Relaxed crystal structures

BiSc2O5 (Immm), relaxed in r2SCAN+rVV10:
{"group": "Immm", "cell": {"a": 3.287, "b": 3.74, "c": 17.99}, "sites": [["Bi", "2a", 0, 0, 0], ["Sc", "4j", 0.5, 0, 0.1922], ["O", "2c", 0.5, 0.5, 0], ["O", "4i", 0, 0, 0.1175], ["O", "4i", 0, 0, 0.2691]]}

BiSc2O5 (C2/c), relaxed in r2SCAN+rVV10:
{"group": "C2/c", "cell": {"a": 29.577, "b": 5.263, "c": 5.607, "beta": 101.12}, "sites": [["Bi", "4e", 0, 0.3079, 0.25], ["Bi", "4c", 0.25, 0.25, 0], ["Sc", "8f", 0.1018, 0.2594, 0.9313], ["Sc", "8f", 0.1602, 0.2459, 0.5428], ["O", "8f", 0.0393, 0.4033, 0.9488], ["O", "8f", 0.1019, 0.071, 0.6085], ["O", "8f", 0.1342, 0.5428, 0.7452], ["O", "8f", 0.1838, 0.0996, 0.9225], ["O", "8f", 0.2264, 0.5817, 0.1564]]}

BiSc2O5 (Cc), relaxed in r2SCAN+rVV10:
{"group": "Cc", "cell": {"a": 28.177, "b": 5.283, "c": 5.618, "beta": 101.58}, "sites": [["Bi", "4a", 0, 0.2889, 0], ["Bi", "4a", 0.3911, 0.2536, 0.8165], ["Sc", "4a", 0.0983, 0.2436, 0.6406], ["Sc", "4a", 0.1573, 0.2526, 0.2604], ["Sc", "4a", 0.2383, 0.7548, 0.2341], ["Sc", "4a", 0.2988, 0.7529, 0.8441], ["O", "4a", 0.0345, 0.3938, 0.6894], ["O", "4a", 0.9558, 0.4142, 0.2935], ["O", "4a", 0.0891, 0.099, 0.2855], ["O", "4a", 0.1323, 0.5494, 0.456], ["O", "4a", 0.1731, 0.0992, 0.6364], ["O", "4a", 0.2314, 0.5971, 0.8773], ["O", "4a", 0.2703, 0.0474, 0.0427], ["O", "4a", 0.319, 0.5967, 0.2197], ["O", "4a", 0.3654, 0.0773, 0.4651], ["O", "4a", 0.418, 0.4359, 0.1413]]}

Sc2O3 (R-3c), no spin, relaxed in r2SCAN+rVV10:
{"group": "R-3c", "cell": {"a": 5.324, "c": 14.173}, "sites": [["Sc", "12c", 0, 0, 0.356], ["O", "18e", 0.2991, 0, 0.25]]}

BiSc2O5 (Pc), relaxed in r2SCAN+rVV10:
{"group": "Pc", "cell": {"a": 27.331, "b": 5.285, "c": 5.606, "beta": 89.72}, "sites": [["Bi", "2a", 0, 0.2834, 0], ["Bi", "2a", 0.6779, 0.2518, 0.2967], ["Bi", "2a", 0.787, 0.7687, 0.3736], ["Bi", "2a", 0.89, 0.7475, 0.9396], ["Sc", "2a", 0.0975, 0.2428, 0.5348], ["Sc", "2a", 0.157, 0.2529, 0.093], ["Sc", "2a", 0.239, 0.7514, 0.9852], ["Sc", "2a", 0.2998, 0.7495, 0.5381], ["Sc", "2a", 0.3817, 0.2505, 0.429], ["Sc", "2a", 0.4427, 0.2511, 0.9819], ["Sc", "2a", 0.524, 0.7551, 0.8715], ["Sc", "2a", 0.5848, 0.7516, 0.4188], ["O", "2a", 0.0323, 0.3877, 0.6485], ["O", "2a", 0.0867, 0.101, 0.1876], ["O", "2a", 0.1307, 0.5491, 0.3152], ["O", "2a", 0.1725, 0.099, 0.4528], ["O", "2a", 0.2299, 0.6022, 0.6293], ["O", "2a", 0.2727, 0.0494, 0.7597], ["O", "2a", 0.3153, 0.5997, 0.8944], ["O", "2a", 0.3726, 0.1034, 0.0719], ["O", "2a", 0.4155, 0.5496, 0.2033], ["O", "2a", 0.4574, 0.0995, 0.3383], ["O", "2a", 0.5159, 0.5971, 0.5206], ["O", "2a", 0.5553, 0.0476, 0.6477], ["O", "2a", 0.6041, 0.599, 0.7757], ["O", "2a", 0.6512, 0.0771, 0.9724], ["O", "2a", 0.7033, 0.4321, 0.5984], ["O", "2a", 0.7435, 0.9078, 0.7124], ["O", "2a", 0.8224, 0.9152, 0.0319], ["O", "2a", 0.8541, 0.5547, 0.6483], ["O", "2a", 0.9168, 0.9332, 0.245], ["O", "2a", 0.9528, 0.4287, 0.3319]]}

BiSc2O5 (P21/c), relaxed in r2SCAN+rVV10:
{"group": "P2_1/c", "cell": {"a": 26.824, "b": 5.352, "c": 5.612, "beta": 93.35}, "sites": [["Bi", "4e", 0.3395, 0.0036, 0.1745], ["Bi", "4e", 0.4521, 0.5202, 0.2469], ["Sc", "4e", 0.0415, -0.0007, 0.2093], ["Sc", "4e", 0.1028, 0, 0.7783], ["Sc", "4e", 0.1854, 0.5022, 0.6963], ["Sc", "4e", 0.2462, 0.5006, 0.2602], ["O", "4e", 0.029, 0.8514, 0.8469], ["O", "4e", 0.0723, 0.2983, 0.9938], ["O", "4e", 0.1148, 0.8507, 0.1399], ["O", "4e", 0.1738, 0.3488, 0.337], ["O", "4e", 0.2137, 0.7984, 0.4829], ["O", "4e", 0.2605, 0.3549, 0.6283], ["O", "4e", 0.3117, 0.8218, 0.8504], ["O", "4e", 0.355, 0.1597, 0.5043], ["O", "4e", 0.4103, 0.8952, 0.139], ["O", "4e", 0.4976, 0.7472, 0.9929]]}

BiSc2O5 (P1), relaxed in r2SCAN+rVV10:
{"group": "P1", "cell": {"a": 14.398, "b": 10.537, "c": 5.62, "alpha": 90.02, "beta": 100.85, "gamma": 79.39}, "sites": [["Bi", "1a", 0, 0.144, 0], ["Bi", "1a", 0.0003, 0.6434, 0.0145], ["Bi", "1a", -0.0072, 0.357, 0.5307], ["Bi", "1a", 0.0089, 0.8501, 0.5151], ["Sc", "1a", 0.7918, 0.4293, 0.8516], ["Bi", "1a", 0.7922, 0.9277, 0.8451], ["Bi", "1a", 0.7903, 0.1778, 0.3406], ["Bi", "1a", 0.7959, 0.6659, 0.3514], ["Sc", "1a", 0.2051, 0.0678, 0.6731], ["Sc", "1a", 0.2103, 0.5752, 0.6835], ["Bi", "1a", 0.21, 0.32, 0.1747], ["Sc", "1a", 0.2069, 0.8229, 0.1736], ["Sc", "1a", 0.3341, 0.0301, 0.3061], ["Sc", "1a", 0.3353, 0.5472, 0.3038], ["Sc", "1a", 0.339, 0.2919, 0.7975], ["Sc", "1a", 0.3309, 0.7926, 0.7997], ["Sc", "1a", 0.496, 0.2494, 0.2719], ["Sc", "1a", 0.4955, 0.7487, 0.2663], ["Sc", "1a", 0.4951, -0.0023, 0.7707], ["Sc", "1a", 0.4962, 0.5004, 0.772], ["Sc", "1a", 0.6151, 0.2249, 0.8786], ["Sc", "1a", 0.6145, 0.7176, 0.8735], ["Sc", "1a", 0.6166, 0.4669, 0.3879], ["Sc", "1a", 0.6124, 0.9657, 0.3754], ["O", "1a", 0.0813, 0.1807, 0.7131], ["O", "1a", 0.0805, 0.6754, 0.7116], ["O", "1a", 0.0784, 0.2828, 0.2036], ["O", "1a", 0.0809, 0.7767, 0.2111], ["O", "1a", 0.9249, 0.2206, 0.3216], ["O", "1a", 0.9219, 0.7285, 0.315], ["O", "1a", 0.9192, 0.3125, 0.8175], ["O", "1a", 0.9235, 0.8156, 0.8195], ["O", "1a", 0.1976, -0.0041, 0.3308], ["O", "1a", 0.1925, 0.498, 0.3246], ["O", "1a", 0.1947, 0.4011, 0.8266], ["O", "1a", 0.1953, 0.9027, 0.829], ["O", "1a", 0.2774, 0.2071, 0.4934], ["O", "1a", 0.2752, 0.7028, 0.4951], ["O", "1a", 0.277, 0.1554, 0.9996], ["O", "1a", 0.2773, 0.6538, 0.9937], ["O", "1a", 0.3613, 0.4589, 0.6707], ["O", "1a", 0.3605, 0.9649, 0.6786], ["O", "1a", 0.36, 0.3579, 0.1722], ["O", "1a", 0.362, 0.8531, 0.1751], ["O", "1a", 0.4748, 0.1791, 0.908], ["O", "1a", 0.4745, 0.681, 0.9047], ["O", "1a", 0.4749, 0.0792, 0.4088], ["O", "1a", 0.4737, 0.58, 0.4041], ["O", "1a", 0.5529, 0.3841, 0.0786], ["O", "1a", 0.5538, 0.8838, 0.0749], ["O", "1a", 0.552, 0.3348, 0.576], ["O", "1a", 0.5535, 0.8352, 0.575], ["O", "1a", 0.6454, 0.1335, 0.2512], ["O", "1a", 0.6473, 0.6356, 0.2509], ["O", "1a", 0.6481, 0.0381, 0.7499], ["O", "1a", 0.6436, 0.5369, 0.7487], ["O", "1a", 0.7429, 0.3481, 0.5], ["O", "1a", 0.7438, 0.8491, 0.4978], ["O", "1a", 0.7441, 0.2712, 0.9984], ["O", "1a", 0.7435, 0.7759, 1.0009], ["O", "1a", 0.8464, 0.0067, 0.1664], ["O", "1a", 0.8453, 0.5062, 0.1695], ["O", "1a", 0.8465, 0.0679, 0.6619], ["O", "1a", 0.8471, 0.5691, 0.6752]]}

BiSc2O5 (Amm2), no spin, relaxed in r2SCAN+rVV10:
{"group": "Amm2", "cell": {"a": 10.925, "b": 3.973, "c": 10.629}, "sites": [["Bi", "2a", 0, 0, 0], ["Bi", "2b", 0.5, 0, 0.366], ["Sc", "4c", 0.1889, 0, 0.3212], ["Sc", "4c", 0.309, 0, 0.0432], ["O", "2a", 0, 0, 0.4269], ["O", "2b", 0.5, 0, 0.9754], ["O", "4c", 0.133, 0, 0.1336], ["O", "4c", 0.159, 0, 0.8766], ["O", "4c", 0.3042, 0, 0.4808], ["O", "4c", 0.3467, 0, 0.2239]]}

BiSc2O5 (P1), relaxed in r2SCAN+rVV10:
{"group": "P1", "cell": {"a": 5.231, "b": 6.299, "c": 7.283, "alpha": 70.42, "beta": 86.06, "gamma": 65.18}, "sites": [["Bi", "1a", 0, 0, 0], ["Bi", "1a", 0.2899, 0.4167, 0.6236], ["Sc", "1a", 0.4212, 0.3135, 0.1909], ["Sc", "1a", 0.6556, 0.6859, 0.2793], ["Sc", "1a", 0.0251, 0.0384, 0.4575], ["Sc", "1a", 0.5941, 0.7206, 0.7926], ["O", "1a", 0.6322, 0.3272, 0.4124], ["O", "1a", 0.922, 0.7438, 0.6408], ["O", "1a", 0.661, 0.3528, 0.9117], ["O", "1a", 0.7733, 0.8048, 0.9868], ["O", "1a", 0.1804, 0.0385, 0.7317], ["O", "1a", 0.428, 0.7353, 0.5203], ["O", "1a", 0.0856, 0.4139, 0.37], ["O", "1a", 0.3737, 0.6719, 0.0796], ["O", "1a", 0.2288, 0.0969, 0.1617], ["O", "1a", 0.798, 0.969, 0.2645]]}

BiIn2O5 (P1), relaxed in r2SCAN+rVV10:
{"group": "P1", "cell": {"a": 5.339, "b": 6.414, "c": 7.414, "alpha": 70.99, "beta": 85.42, "gamma": 64.66}, "sites": [["Bi", "1a", 0, 0, 0], ["Bi", "1a", 0.2975, 0.4142, 0.6244], ["In", "1a", 0.4116, 0.321, 0.1783], ["In", "1a", 0.6726, 0.6797, 0.283], ["In", "1a", 0.0249, 0.042, 0.4584], ["In", "1a", 0.5974, 0.7205, 0.794], ["O", "1a", 0.63, 0.331, 0.4124], ["O", "1a", 0.9274, 0.7351, 0.6299], ["O", "1a", 0.6529, 0.3441, 0.9052], ["O", "1a", 0.8129, 0.7758, 0.9925], ["O", "1a", 0.1831, 0.0397, 0.7367], ["O", "1a", 0.4213, 0.7334, 0.5203], ["O", "1a", 0.0966, 0.4044, 0.3811], ["O", "1a", 0.3764, 0.6805, 0.0788], ["O", "1a", 0.2085, 0.1125, 0.1539], ["O", "1a", 0.7914, 0.9734, 0.2566]]}

BiSc2O5 (P21/c), relaxed in r2SCAN+rVV10:
{"group": "P2_1/c", "cell": {"a": 5.205, "b": 10.536, "c": 14.669, "beta": 92.86}, "sites": [["Bi", "4e", 0.2365, 0.2234, 0.1994], ["Bi", "4e", 0.2494, 0.5663, 0.9387], ["Sc", "4e", 0.184, 0.2421, 0.9307], ["Sc", "4e", 0.24, 0.5604, 0.4518], ["Sc", "4e", 0.2451, 0.5897, 0.202], ["Sc", "4e", 0.3272, 0.5939, 0.6727], ["O", "4e", 0.0263, 0.2185, 0.0761], ["O", "4e", 0.0435, 0.5765, 0.5706], ["O", "4e", 0.0586, 0.7289, 0.7138], ["O", "4e", 0.0905, 0.6013, 0.0708], ["O", "4e", 0.0916, 0.0422, 0.2379], ["O", "4e", 0.3903, 0.1139, 0.4939], ["O", "4e", 0.4055, 0.093, 0.6993], ["O", "4e", 0.4546, 0.2206, 0.3246], ["O", "4e", 0.4559, 0.6011, 0.3364], ["O", "4e", 0.4652, 0.1054, 0.9513]]}

Sc2ZrO5 (P21/c), no spin, relaxed in r2SCAN+rVV10:
{"group": "P2_1/c", "cell": {"a": 5.097, "b": 10.357, "c": 14.375, "beta": 90.62}, "sites": [["Zr", "4e", 0.2242, 0.2295, 0.1936], ["Zr", "4e", 0.2605, 0.5674, 0.9416], ["Sc", "4e", 0.1869, 0.2479, 0.9241], ["Sc", "4e", 0.2384, 0.5601, 0.4434], ["Sc", "4e", 0.2714, 0.595, 0.2008], ["Sc", "4e", 0.3112, 0.5889, 0.6698], ["O", "4e", -0.0255, 0.2673, 0.078], ["O", "4e", 0.04, 0.5863, 0.5625], ["O", "4e", 0.0465, 0.73, 0.7081], ["O", "4e", 0.0431, 0.5678, 0.08], ["O", "4e", 0.0281, 0.0541, 0.2103], ["O", "4e", 0.4422, 0.1137, 0.4746], ["O", "4e", 0.4913, 0.0846, 0.6762], ["O", "4e", 0.4503, 0.2384, 0.3143], ["O", "4e", 0.4872, 0.5958, 0.3332], ["O", "4e", 0.4623, 0.1074, 0.9559]]}

Sc2ZrO5 (P1), no spin, relaxed in r2SCAN+rVV10:
{"group": "P1", "cell": {"a": 5.134, "b": 5.986, "c": 7.271, "alpha": 73.07, "beta": 88.47, "gamma": 63.92}, "sites": [["Zr", "1a", 0, 0, 0], ["Zr", "1a", 0.3034, 0.4309, 0.6291], ["Sc", "1a", 0.3524, 0.3534, 0.1941], ["Sc", "1a", 0.6436, 0.7103, 0.2848], ["Sc", "1a", 0.0093, 0.0615, 0.4465], ["Sc", "1a", 0.6104, 0.7196, 0.8091], ["O", "1a", 0.5901, 0.3484, 0.431], ["O", "1a", 0.9482, 0.7479, 0.6534], ["O", "1a", 0.6212, 0.3369, 0.857], ["O", "1a", 0.8989, 0.6987, 1.0277], ["O", "1a", 0.2509, 0.0933, 0.7712], ["O", "1a", 0.4253, 0.7585, 0.5372], ["O", "1a", 0.0659, 0.4111, 0.4028], ["O", "1a", 0.4175, 0.6691, 0.0717], ["O", "1a", 0.2137, 0.0873, 0.1815], ["O", "1a", 0.7658, 1.0106, 0.2461]]}
